Relaxed structures from a DFT study of interstitial H near the interface of Si3N4 on the polar faces of Al0.25Ga0.75N

They can include metastable forms and reference structures, such as a clean host or a free molecule. Learned potentials proposed many of the starting structures, and made any amorphous part.

A periodic cell (Al20Ga55H22N146Si50, charge -1), relaxed in r2SCAN:
293
Lattice="11.4786 0 0 -0.4415 11.4701 0 -0.3003 -0.2072 23.7841" pbc="T T T"
H 7.291 10.314 0.001
N 10.201 1.203 0.462
N 0.046 6.631 0.541
N 9.177 4.409 0.679
N 6.994 1.981 0.752
N 3.836 2.722 0.823
N 0.752 3.523 0.834
N 6.097 5.021 0.763
N 2.129 8.898 0.825
N 10.573 9.675 0.808
N 4.304 11.083 0.763
N 1.63 0.414 0.914
N 3.1 5.808 0.916
N 8.312 7.365 0.909
N 5.248 8.037 0.886
N 7.479 10.422 0.986
Ga 8.737 2.498 1.251
Ga 10.143 7.858 1.34
Al 9.264 10.966 1.298
Ga 6.545 0.28 1.41
Ga 3.35 0.901 1.419
Al 0.407 1.678 1.35
Ga 5.696 3.18 1.402
Ga 10.954 4.873 1.405
Al 4.763 6.263 1.436
Ga 1.799 7.053 1.379
Al 0.848 10.188 1.409
Ga 2.583 4.105 1.453
Ga 7.839 5.573 1.454
Ga 6.992 8.629 1.524
Ga 3.907 9.328 1.478
N 9.255 10.943 3.202
N 6.531 0.201 3.342
N 3.476 0.974 3.347
N 0.361 1.761 3.26
N 8.785 2.513 3.253
N 10.965 4.85 3.313
N 4.826 6.308 3.344
N 10.106 7.845 3.294
N 0.88 10.078 3.318
N 5.67 3.308 3.354
N 2.576 4.064 3.395
N 7.828 5.549 3.371
N 1.745 7.119 3.371
N 6.953 8.61 3.422
N 3.91 9.32 3.392
Ga 1.686 0.451 3.922
Ga 10.101 1.243 3.938
Al 3.046 5.831 3.93
Ga 10.564 9.653 3.931
Ga 7.478 10.434 3.938
Ga 6.993 1.987 3.964
Ga 3.902 2.758 3.985
Ga 0.807 3.521 3.966
Ga 9.2 4.285 3.961
Al 6.091 5.046 3.974
Ga -0.026 6.616 3.999
Ga 8.326 7.354 3.999
Al 5.221 8.061 3.986
Al 2.166 8.865 4.015
Ga 4.331 11.16 3.996
N 2.993 5.841 5.85
N 5.185 8.046 5.833
N 7.516 10.471 5.848
N 1.674 0.474 5.889
N 10.107 1.243 5.889
N 6.976 1.897 5.925
N 3.887 2.775 5.925
N 0.775 3.552 5.92
N 9.249 4.295 5.907
N 6.115 5.014 5.858
N -0.02 6.567 5.947
N 8.324 7.377 5.928
N 2.223 8.868 5.913
N 10.574 9.65 5.88
N 4.287 11.211 5.901
Ga 3.433 0.99 6.544
Ga 8.74 2.48 6.513
Ga 5.68 3.224 6.534
Ga 2.567 4.062 6.524
Al 10.982 4.808 6.521
Ga 7.872 5.572 6.497
Ga 4.78 6.298 6.505
Al 1.744 7.12 6.494
Ga 10.105 7.88 6.529
Ga 6.904 8.722 6.535
Ga 0.875 10.14 6.546
Ga 9.244 10.92 6.522
Al 6.507 0.056 6.57
Ga 0.38 1.748 6.558
Al 4.046 9.418 6.559
H 5.659 9.922 7.144
N 10.998 4.791 8.421
N 7.837 5.545 8.438
N 1.73 7.093 8.387
N 6.547 0.253 8.494
N 3.425 1.005 8.524
N 0.421 1.703 8.535
N 8.766 2.503 8.46
N 5.633 3.29 8.498
N 2.615 4.009 8.489
N 4.834 6.317 8.476
N 10.121 7.908 8.478
N 6.984 8.591 8.499
N 3.894 9.319 8.468
N 0.848 10.197 8.529
N 9.214 10.914 8.487
Ga 9.207 4.307 9.026
Al 6.113 5.036 9.046
Ga -0.029 6.602 9.024
Ga 8.337 7.345 9.025
Al 5.233 8.096 9.037
Ga 10.089 1.232 9.106
Ga 6.989 2.013 9.104
Al 3.905 2.757 9.1
Ga 0.846 3.519 9.131
Ga 3.031 5.819 9.087
Ga 2.146 8.856 9.12
Ga 7.425 10.402 9.083
Ga 4.317 11.132 9.07
Al 1.726 0.456 9.168
Ga 10.561 9.695 9.178
N 6.136 5.006 10.947
N 8.361 7.372 10.941
N 5.217 8.086 10.93
N 3.909 2.768 11.007
N 9.202 4.311 10.957
N 2.971 5.843 11.041
N -0.009 6.641 10.954
N 4.263 11.054 11.021
N 1.698 0.46 11.106
N 10.076 1.295 11.058
N 7.048 1.99 11.087
N 0.823 3.497 11.137
N 2.175 8.805 11.097
N 7.44 10.409 11.056
N 10.565 9.756 11.212
Ga 10.972 4.868 11.525
Ga 6.473 0.168 11.584
Al 8.795 2.579 11.585
Ga 5.678 3.236 11.631
Ga 7.869 5.617 11.585
Ga 4.79 6.274 11.555
Ga 10.11 7.902 11.605
Ga 6.994 8.593 11.559
Al 3.929 9.268 11.601
Ga 3.489 0.974 11.711
Al 0.357 1.71 11.655
Al 1.675 7.07 11.68
Ga 9.137 11.024 11.75
Ga 2.608 4.061 11.778
Ga 0.946 10.119 11.866
H 0.232 1.519 13.235
H 3.787 1.151 13.302
N 6.095 -0.003 13.419
N 8.953 2.947 13.394
N 10.797 5.204 13.458
N 8.077 5.77 13.506
N 5.008 6.112 13.457
N 9.998 7.82 13.502
N 6.984 8.283 13.454
N 1.399 7.15 13.556
N 4.06 8.694 13.562
N 5.575 3.15 13.729
N 2.952 4.276 13.659
N 9.021 0.002 13.811
N 1.578 9.834 13.823
H -0.012 4.537 13.872
Si 9.152 4.567 13.939
H 4.265 9.631 13.948
H 6.547 3.396 13.95
Si 8.399 7.416 14.006
Si 5.492 7.621 14.041
Si -0.209 6.843 14.119
Si 4.556 4.658 14.209
H 0.442 2.652 14.293
Si 2.387 8.346 14.317
Si 5.583 1.337 14.426
H 9.319 10.974 14.358
Si 6.954 11.188 14.484
Si 8.833 1.722 14.569
N 0.552 3.386 15.008
N 7.248 1.389 15.138
Si 2.173 3.899 15.119
Si 0.897 10.605 15.114
N 1.523 0.807 15.379
N 10.671 10.648 15.539
N 9.204 4.324 15.609
N 3.368 2.739 15.709
N 8.467 7.86 15.716
N 4.652 0.46 15.77
N 10.09 1.837 15.777
N 5.69 7.656 15.756
N 6.588 10.18 15.79
N 4.709 4.838 15.944
N -0.38 6.795 15.874
Si 10.616 3.458 16.03
N 2.807 8.048 16.011
Si -0.103 0.81 16.137
Si 3.021 1.178 16.144
H 9.05 5.12 16.212
N 1.95 5.254 16.247
Si 7.037 8.591 16.293
Si 4.372 7.931 16.749
Si 4.539 3.347 16.836
Si 9.808 7.588 16.75
N 1.287 10.028 16.758
Si 5.267 10.866 16.775
H 6.418 2.063 16.911
Si 0.501 5.753 17.007
Si 3.444 5.397 17.052
Si -0.364 10.203 17.158
N 4.247 9.577 17.39
N 11.076 4.21 17.471
Si 2.51 9.166 17.454
N 5.698 2.368 17.575
H 6.815 6.049 17.69
N 2.592 1.355 17.791
N 10.303 8.919 17.798
N -0.145 0.32 17.866
N 9.402 6.438 17.944
N 6.857 0.125 18.029
N 4.056 6.703 17.952
N 7.087 8.769 18.007
N 3.494 4.008 18.053
H 2.031 0.621 18.195
N 0.609 6.747 18.445
H 8.754 2.139 18.489
Si 7.93 5.995 18.648
Si 7.374 10.363 18.732
Si 2.669 2.738 18.791
Si 10.063 3.888 18.908
Si 5.92 1.282 19.003
N 9.642 2.208 18.98
N 8.357 4.43 19.193
Si 10.57 6.514 19.227
N 2.108 8.85 19.191
Si 10.362 0.688 19.281
N 8.979 10.674 19.362
Si 10.112 9.299 19.5
Si 6.504 8.129 19.572
Si 4.277 6.281 19.674
N 4.978 -0.055 19.802
N 1.293 3.031 19.819
Si 1.607 7.269 19.799
N 10.929 4.98 19.933
N 3.807 2.311 19.979
N 5.429 4.908 20.011
N 2.568 5.862 20.131
N 7.502 6.865 20.1
N 4.896 7.927 20.124
N 6.399 2.482 20.224
N 9.905 7.773 20.173
N 6.64 9.759 20.169
Si 7.114 4.047 20.294
N 2.141 0.323 20.361
Si 1.719 10.068 20.434
Si 1.124 4.656 20.471
N -0.026 9.892 20.454
Si 3.774 0.749 20.646
Si 4.895 3.378 20.606
Si 4.783 9.745 20.653
Si 1.127 1.601 20.908
N 10.988 0.939 20.997
H -0.386 10.706 20.97
Si 8.698 7.377 21.324
N 0.709 7.371 21.418
H 0.168 8.236 21.378
N 3.14 9.884 21.523
Si 7.262 10.103 21.767
N 8.367 0.291 22.008
N 7.354 4.322 22.03
N 0.775 4.833 22.183
N 9.55 6.033 22.216
N 8.21 8.756 22.165
N 4.074 0.949 22.322
N 4.512 3.654 22.26
N 5.531 10.156 22.252
H 7.568 0.828 22.368
Si 9.807 1.262 22.379
N 1.671 2.304 22.389
N 10.111 3.041 22.373
H 5.483 6.138 22.39
Si -0.159 6.246 22.51
Si 8.961 4.407 22.692
Si 5.772 4.749 22.799
Si 4.051 10.835 22.806
Si 3.427 2.421 22.892
Si 0.372 3.354 22.898
H 4.975 7.883 23.649
H 1.897 8.664 23.588
H 10.229 9.436 23.568
H 7.962 7.301 23.682

A periodic cell (Al20Ga55H22N146Si50, charge -1), relaxed in r2SCAN:
293
Lattice="11.4786 0 0 -0.4415 11.4701 0 -0.3003 -0.2072 23.7841" pbc="T T T"
H 7.222 10.299 0.008
N 10.193 1.2 0.462
N 0.041 6.625 0.527
N 9.166 4.405 0.674
N 6.984 1.979 0.772
N 3.827 2.711 0.836
N 0.75 3.514 0.832
N 6.087 5.022 0.771
N 2.128 8.894 0.814
N 10.557 9.679 0.794
N 4.3 11.083 0.769
N 1.633 0.414 0.91
N 3.104 5.798 0.91
N 8.299 7.364 0.906
N 5.249 8.031 0.896
N 7.454 10.415 0.984
Ga 8.732 2.497 1.246
Ga 10.137 7.854 1.318
Al 9.236 10.965 1.288
Ga 6.533 0.277 1.425
Ga 3.347 0.889 1.444
Al 0.405 1.669 1.354
Ga 5.683 3.184 1.406
Ga 10.947 4.861 1.391
Ga 1.796 7.043 1.361
Al 0.839 10.186 1.39
Ga 2.578 4.102 1.463
Ga 7.832 5.571 1.454
Al 4.755 6.264 1.454
Ga 6.988 8.624 1.545
Ga 3.909 9.326 1.471
N 8.782 2.514 3.247
N 9.21 10.948 3.194
N 0.36 1.74 3.266
N 10.957 4.824 3.29
N 1.735 7.11 3.34
N 10.104 7.836 3.264
N 0.861 10.07 3.291
N 6.523 0.21 3.366
N 3.478 0.951 3.386
N 5.654 3.321 3.36
N 2.57 4.063 3.408
N 7.82 5.549 3.372
N 4.812 6.327 3.373
N 6.956 8.609 3.448
N 3.919 9.323 3.382
Ga 10.093 1.237 3.935
Ga 6.991 2.013 3.938
Ga 10.535 9.655 3.895
Ga 1.675 0.419 3.95
Ga 3.89 2.752 3.998
Ga 0.799 3.506 3.97
Ga 9.197 4.285 3.953
Al 6.079 5.06 3.982
Al 3.023 5.841 3.959
Ga -0.034 6.592 3.966
Ga 8.35 7.346 3.997
Al 5.221 8.079 4.013
Al 2.158 8.857 3.962
Ga 7.453 10.435 3.966
Ga 4.34 11.141 4.032
N 2.264 8.873 5.816
N 10.47 9.699 5.806
N 1.679 0.408 5.913
N 10.085 1.239 5.888
N 6.978 1.962 5.905
N 3.879 2.751 5.938
N 0.771 3.512 5.923
N 9.235 4.289 5.9
N 6.096 5.049 5.865
N 2.959 5.876 5.875
N -0.052 6.472 5.875
N 8.371 7.366 5.927
N 5.217 8.128 5.891
N 7.403 10.462 5.916
N 4.374 11.143 5.982
Al 6.54 0.218 6.532
Ga 8.753 2.5 6.514
Ga 5.656 3.263 6.534
Ga 2.554 4.073 6.526
Al 10.975 4.776 6.508
Ga 7.876 5.574 6.497
Ga 4.746 6.33 6.519
Al 1.621 7.2 6.535
Ga 7.002 8.634 6.502
Al 3.917 9.369 6.508
Ga 9.195 10.925 6.522
Ga 3.429 0.949 6.564
Ga 0.389 1.703 6.56
Ga 10.224 7.9 6.557
Ga 0.808 10.008 6.579
H 0.422 8.374 7.157
N 6.535 0.214 8.439
N 10.99 4.792 8.415
N 7.822 5.546 8.437
N 1.76 7.062 8.44
N 3.919 9.328 8.41
N 3.425 1.003 8.535
N 0.416 1.703 8.541
N 8.756 2.499 8.46
N 5.629 3.281 8.497
N 2.612 3.996 8.493
N 4.834 6.312 8.484
N 10.063 7.897 8.521
N 6.937 8.625 8.452
N 9.213 10.912 8.486
N 0.858 10.228 8.587
Ga 9.2 4.313 9.026
Al 6.108 5.03 9.047
Ga -0.038 6.613 9.029
Ga 8.296 7.353 9.025
Al 5.216 8.09 9.027
Ga 10.088 1.23 9.107
Ga 6.979 1.995 9.091
Al 3.898 2.753 9.102
Ga 0.837 3.521 9.128
Ga 3.035 5.798 9.105
Ga 2.143 8.854 9.119
Ga 7.431 10.403 9.076
Ga 4.304 11.128 9.06
Al 1.722 0.47 9.192
Ga 10.566 9.685 9.185
N 6.127 4.999 10.947
N 8.329 7.375 10.941
N 5.206 8.086 10.921
N 3.904 2.763 11.011
N 9.191 4.31 10.955
N -0.02 6.64 10.962
N 7.432 10.407 11.044
N 4.26 11.047 11.01
N 1.696 0.471 11.135
N 10.068 1.293 11.058
N 7.037 1.976 11.068
N 0.815 3.497 11.139
N 2.971 5.832 11.059
N 2.18 8.805 11.098
N 10.555 9.756 11.223
Ga 10.963 4.868 11.526
Ga 6.468 0.159 11.584
Al 8.784 2.576 11.578
Ga 5.672 3.231 11.63
Ga 7.857 5.616 11.586
Ga 4.784 6.271 11.559
Ga 10.091 7.899 11.598
Ga 6.977 8.596 11.567
Al 3.925 9.265 11.611
Ga 3.491 0.973 11.712
Al 0.346 1.715 11.665
Al 1.67 7.067 11.677
Ga 2.6 4.056 11.786
Ga 9.131 11.021 11.752
Ga 0.94 10.117 11.865
H 0.202 1.529 13.244
H 3.831 1.156 13.31
N 6.087 -0.021 13.414
N 8.933 2.943 13.389
N 10.785 5.198 13.459
N 8.066 5.767 13.506
N 5.004 6.107 13.461
N 9.986 7.814 13.499
N 6.972 8.282 13.459
N 1.39 7.147 13.556
N 4.053 8.688 13.566
N 5.57 3.145 13.723
N 2.946 4.268 13.664
N 9.01 -0.004 13.808
N 1.574 9.83 13.824
H -0.023 4.532 13.873
Si 9.14 4.562 13.937
H 6.541 3.385 13.951
Si 8.389 7.413 14.006
Si 5.483 7.616 14.047
H 4.259 9.624 13.956
Si -0.22 6.839 14.115
Si 4.551 4.652 14.21
H 0.432 2.65 14.293
Si 2.378 8.341 14.319
Si 5.558 1.323 14.412
H 9.31 10.97 14.354
Si 6.944 11.181 14.484
Si 8.817 1.718 14.565
N 0.543 3.382 15.011
N 7.231 1.381 15.129
Si 2.165 3.892 15.123
Si 0.889 10.6 15.113
N 1.514 0.803 15.377
N 10.662 10.643 15.536
N 9.192 4.317 15.607
N 3.361 2.73 15.712
N 8.458 7.856 15.717
N 4.64 0.448 15.768
N 10.077 1.832 15.771
N 5.681 7.65 15.761
N 6.58 10.175 15.792
N 4.703 4.83 15.945
N -0.389 6.789 15.871
Si 10.605 3.452 16.028
N 2.799 8.043 16.013
Si -0.114 0.806 16.133
Si 3.012 1.169 16.145
H 9.038 5.115 16.209
N 1.943 5.248 16.25
Si 7.028 8.586 16.296
Si 9.8 7.583 16.75
Si 4.532 3.339 16.836
Si 4.364 7.925 16.752
N 1.278 10.024 16.758
Si 5.258 10.86 16.776
H 6.407 2.051 16.91
Si 0.492 5.748 17.005
Si 3.438 5.389 17.053
Si -0.374 10.199 17.156
N 4.238 9.571 17.392
N 11.064 4.205 17.469
Si 2.501 9.162 17.454
N 5.69 2.358 17.575
H 6.806 6.043 17.69
N 2.586 1.346 17.793
N 10.294 8.915 17.797
N -0.156 0.316 17.862
N 9.392 6.432 17.943
N 6.849 0.119 18.031
N 4.049 6.696 17.954
N 7.079 8.764 18.01
N 3.488 4 18.054
H 2.025 0.613 18.2
N 0.6 6.742 18.443
H 8.741 2.135 18.497
Si 7.921 5.99 18.648
Si 7.365 10.357 18.735
Si 2.663 2.73 18.792
Si 10.053 3.883 18.907
Si 5.912 1.276 19.006
N 9.632 2.203 18.982
N 8.346 4.426 19.195
Si 10.562 6.509 19.226
N 2.1 8.844 19.192
Si 10.354 0.683 19.279
N 8.971 10.669 19.363
Si 10.104 9.294 19.499
Si 6.495 8.124 19.574
Si 4.268 6.275 19.676
N 4.971 -0.06 19.807
N 1.285 3.024 19.817
Si 1.599 7.263 19.796
N 10.921 4.974 19.931
N 3.799 2.306 19.983
N 5.418 4.902 20.016
N 2.558 5.856 20.128
N 7.492 6.86 20.101
N 4.888 7.922 20.126
N 6.391 2.478 20.227
N 9.895 7.768 20.171
N 6.632 9.754 20.173
Si 7.102 4.045 20.295
N 2.135 0.317 20.363
Si 1.712 10.062 20.436
Si 1.116 4.649 20.468
N -0.034 9.887 20.454
Si 3.767 0.744 20.65
Si 4.886 3.371 20.613
Si 4.776 9.739 20.657
Si 1.12 1.595 20.908
N 10.981 0.934 20.996
H -0.393 10.702 20.968
Si 8.69 7.371 21.323
N 0.7 7.364 21.413
H 0.16 8.229 21.374
N 3.133 9.879 21.528
Si 7.256 10.097 21.771
N 8.361 0.285 22.01
N 7.341 4.319 22.032
N 0.768 4.825 22.178
N 9.54 6.026 22.21
N 8.203 8.748 22.167
N 4.067 0.945 22.326
N 4.503 3.646 22.269
N 5.525 10.152 22.257
H 7.561 0.823 22.366
Si 9.801 1.258 22.378
N 1.665 2.298 22.388
N 10.104 3.037 22.372
H 5.47 6.135 22.393
Si -0.167 6.238 22.502
Si 8.951 4.402 22.688
Si 5.76 4.746 22.805
Si 4.045 10.833 22.811
Si 3.417 2.412 22.902
Si 0.368 3.347 22.897
H 1.904 8.664 23.577
H 10.203 9.446 23.555
H 7.931 7.307 23.68
H 4.988 7.867 23.66

A periodic cell (Al20Ga55H22N146Si50, net moment 1 μB), relaxed in r2SCAN:
293
Lattice="11.4786 0 0 -0.4415 11.4701 0 -0.3003 -0.2072 23.7841" pbc="T T T"
H 7.268 10.336 0.011
N 10.195 1.206 0.469
N 0.041 6.637 0.533
N 9.172 4.413 0.673
N 6.985 1.987 0.773
N 3.829 2.721 0.831
N 0.748 3.527 0.833
N 6.087 5.032 0.761
N 2.123 8.906 0.829
N 10.561 9.688 0.81
N 4.301 11.086 0.773
N 1.633 0.423 0.939
N 3.101 5.809 0.934
N 8.3 7.377 0.908
N 5.239 8.048 0.898
N 7.465 10.432 0.997
Ga 8.737 2.501 1.232
Al 0.402 1.685 1.35
Ga 10.137 7.864 1.318
Al 9.247 10.974 1.306
Ga 6.533 0.285 1.418
Ga 3.356 0.9 1.433
Ga 5.685 3.195 1.392
Ga 10.95 4.877 1.39
Ga 7.832 5.578 1.434
Al 4.761 6.275 1.442
Ga 1.793 7.056 1.361
Al 0.837 10.194 1.405
Ga 2.576 4.103 1.451
Ga 6.982 8.641 1.527
Ga 3.899 9.337 1.488
N 8.786 2.514 3.239
N 9.226 10.941 3.224
N 0.355 1.762 3.266
N 10.962 4.851 3.3
N 10.101 7.848 3.277
N 0.858 10.082 3.316
N 6.524 0.212 3.365
N 3.487 0.961 3.379
N 5.659 3.327 3.35
N 2.572 4.063 3.399
N 7.822 5.552 3.356
N 4.823 6.335 3.364
N 1.74 7.12 3.356
N 6.942 8.622 3.435
N 3.895 9.327 3.412
Ga 1.68 0.451 3.915
Ga 10.095 1.245 3.935
Ga 6.994 2.019 3.925
Ga 9.198 4.287 3.931
Al 3.041 5.835 3.918
Ga 10.544 9.652 3.923
Ga 3.899 2.76 3.983
Ga 0.8 3.526 3.964
Al 6.086 5.062 3.967
Ga -0.029 6.617 3.969
Ga 8.327 7.351 3.957
Al 5.213 8.085 4.005
Al 2.136 8.863 3.988
Ga 7.452 10.44 3.961
Ga 4.341 11.15 4.028
N 3.002 5.848 5.845
N 1.689 0.466 5.888
N 10.096 1.226 5.889
N 6.981 1.96 5.896
N 3.891 2.757 5.926
N 0.767 3.555 5.92
N 9.243 4.279 5.873
N 6.107 5.048 5.853
N -0.003 6.571 5.91
N 8.318 7.379 5.888
N 5.186 8.136 5.886
N 2.165 8.861 5.891
N 10.534 9.651 5.876
N 7.419 10.463 5.914
N 4.366 11.135 5.98
Al 6.544 0.218 6.527
Ga 8.756 2.494 6.505
Ga 5.666 3.265 6.529
Ga 2.563 4.057 6.52
Al 10.968 4.82 6.52
Ga 7.878 5.562 6.49
Ga 4.776 6.324 6.513
Al 1.73 7.104 6.484
Ga 10.111 7.868 6.525
Ga 6.97 8.653 6.497
Al 3.891 9.373 6.519
Ga 0.829 10.149 6.545
Ga 9.21 10.916 6.538
Ga 3.45 0.969 6.559
Ga 0.381 1.746 6.554
H 9.701 6.059 7.346
N 6.536 0.219 8.431
N 8.756 2.505 8.45
N 11.007 4.778 8.437
N 7.808 5.552 8.443
N 1.726 7.1 8.376
N 6.943 8.63 8.443
N 3.921 9.333 8.41
N 3.422 1.004 8.523
N 0.418 1.699 8.528
N 5.628 3.285 8.489
N 2.614 4.008 8.483
N 4.823 6.319 8.474
N 10.111 7.933 8.486
N 0.848 10.197 8.52
N 9.211 10.922 8.491
Ga 9.195 4.31 9.035
Ga -0.034 6.61 9.034
Ga 8.311 7.367 9.018
Al 5.22 8.094 9.027
Ga 10.086 1.241 9.108
Ga 6.979 2.001 9.09
Al 3.899 2.758 9.101
Ga 0.855 3.506 9.143
Al 6.092 5.032 9.055
Ga 3.018 5.818 9.088
Ga 2.153 8.862 9.111
Ga 7.427 10.412 9.081
Ga 4.309 11.137 9.063
Al 1.72 0.456 9.168
Ga 10.562 9.711 9.196
N 6.123 5.003 10.947
N 8.341 7.385 10.925
N 5.209 8.09 10.914
N 3.901 2.767 11.002
N 9.192 4.316 10.955
N 2.962 5.844 11.037
N -0.018 6.646 10.953
N 7.43 10.414 11.044
N 4.262 11.052 11.004
N 1.687 0.456 11.094
N 10.067 1.3 11.053
N 7.038 1.984 11.062
N 0.819 3.494 11.141
N 2.178 8.809 11.079
N 10.558 9.762 11.214
Ga 10.967 4.868 11.527
Ga 6.464 0.17 11.588
Al 8.784 2.581 11.581
Ga 5.668 3.231 11.633
Ga 7.856 5.623 11.583
Ga 4.78 6.277 11.557
Ga 10.097 7.906 11.602
Ga 6.981 8.6 11.563
Al 3.927 9.271 11.605
Ga 3.476 0.971 11.71
Al 0.35 1.705 11.658
Al 1.669 7.074 11.678
Ga 2.605 4.06 11.785
Ga 9.128 11.03 11.759
Ga 0.944 10.121 11.871
H 0.223 1.5 13.234
H 3.724 1.128 13.289
N 6.091 0.011 13.42
N 8.939 2.948 13.387
N 6.977 8.287 13.45
N 10.79 5.205 13.453
N 8.071 5.775 13.498
N 5.004 6.115 13.454
N 1.392 7.155 13.549
N 9.989 7.822 13.495
N 4.055 8.698 13.555
N 5.574 3.146 13.726
N 2.952 4.28 13.658
N 9.019 0 13.802
N 1.572 9.835 13.815
H 6.547 3.396 13.942
H -0.02 4.539 13.871
Si 9.144 4.57 13.935
H 4.258 9.633 13.949
Si 8.392 7.42 14.006
Si 5.486 7.624 14.043
Si -0.216 6.845 14.116
Si 4.554 4.661 14.212
H 0.442 2.652 14.294
Si 2.381 8.347 14.316
Si 5.6 1.346 14.446
H 9.319 10.975 14.353
Si 6.954 11.186 14.483
Si 8.835 1.725 14.566
N 0.549 3.392 15.002
N 7.256 1.388 15.144
Si 2.17 3.902 15.119
Si 0.892 10.608 15.108
N 1.522 0.81 15.375
N 10.666 10.652 15.531
N 9.199 4.324 15.603
N 3.368 2.742 15.707
N 8.461 7.861 15.713
N 4.654 0.467 15.768
N 10.091 1.84 15.769
N 5.685 7.659 15.755
N 6.585 10.181 15.788
N 4.707 4.841 15.944
N -0.386 6.796 15.868
Si 10.613 3.461 16.026
N 2.803 8.05 16.006
Si -0.104 0.812 16.135
Si 3.02 1.181 16.142
H 9.04 5.118 16.209
N 1.947 5.258 16.245
Si 7.032 8.592 16.295
Si 9.802 7.589 16.748
Si 4.367 7.933 16.748
N 1.281 10.026 16.749
Si 4.536 3.349 16.838
Si 5.265 10.868 16.777
H 6.423 2.071 16.924
Si 0.497 5.756 17.004
Si 3.44 5.399 17.052
Si -0.37 10.202 17.151
N 4.241 9.58 17.386
N 11.071 4.213 17.467
Si 2.505 9.169 17.452
N 5.695 2.372 17.58
H 6.808 6.049 17.69
N 2.591 1.355 17.789
N 10.296 8.92 17.793
N -0.149 0.319 17.861
N 9.396 6.437 17.94
N 6.851 0.125 18.031
N 4.051 6.706 17.951
N 7.08 8.771 18.008
N 3.49 4.009 18.053
H 2.032 0.619 18.194
N 0.604 6.75 18.441
H 8.746 2.141 18.495
Si 7.925 5.995 18.646
Si 7.369 10.364 18.735
Si 2.666 2.737 18.791
Si 10.059 3.889 18.906
Si 5.915 1.282 19.008
N 9.639 2.209 18.977
N 8.351 4.431 19.194
Si 10.565 6.515 19.224
N 2.104 8.853 19.189
Si 10.357 0.688 19.276
N 8.975 10.674 19.361
Si 10.107 9.3 19.496
Si 6.498 8.129 19.572
Si 4.271 6.282 19.674
N 4.975 -0.057 19.809
N 1.29 3.031 19.819
Si 1.603 7.271 19.793
N 10.925 4.981 19.931
N 3.803 2.31 19.981
N 5.422 4.908 20.016
N 2.561 5.863 20.128
N 7.496 6.866 20.1
N 4.89 7.928 20.125
N 6.395 2.482 20.23
N 9.898 7.774 20.17
N 6.636 9.758 20.172
Si 7.107 4.05 20.292
N 2.138 0.323 20.363
Si 1.714 10.068 20.434
Si 1.121 4.657 20.467
N -0.031 9.892 20.452
Si 3.77 0.748 20.649
Si 4.889 3.376 20.609
Si 4.778 9.742 20.656
Si 1.123 1.6 20.906
N 10.983 0.939 20.995
H -0.391 10.706 20.968
Si 8.692 7.377 21.321
N 0.704 7.373 21.414
H 0.162 8.238 21.372
N 3.135 9.882 21.529
Si 7.258 10.098 21.77
N 8.363 0.288 22.01
N 7.345 4.327 22.031
N 0.772 4.833 22.18
N 9.544 6.034 22.213
N 8.205 8.752 22.174
H 7.559 0.833 22.344
N 4.068 0.948 22.328
N 4.504 3.654 22.265
N 5.528 10.153 22.26
Si 9.803 1.261 22.37
N 1.664 2.301 22.392
N 10.105 3.041 22.373
H 5.47 6.148 22.389
Si -0.164 6.247 22.497
Si 8.955 4.41 22.683
Si 5.761 4.757 22.792
Si 4.046 10.834 22.808
Si 3.419 2.419 22.894
Si 0.367 3.354 22.893
H 1.9 8.683 23.592
H 10.21 9.461 23.569
H 7.942 7.33 23.681
H 4.964 7.899 23.662
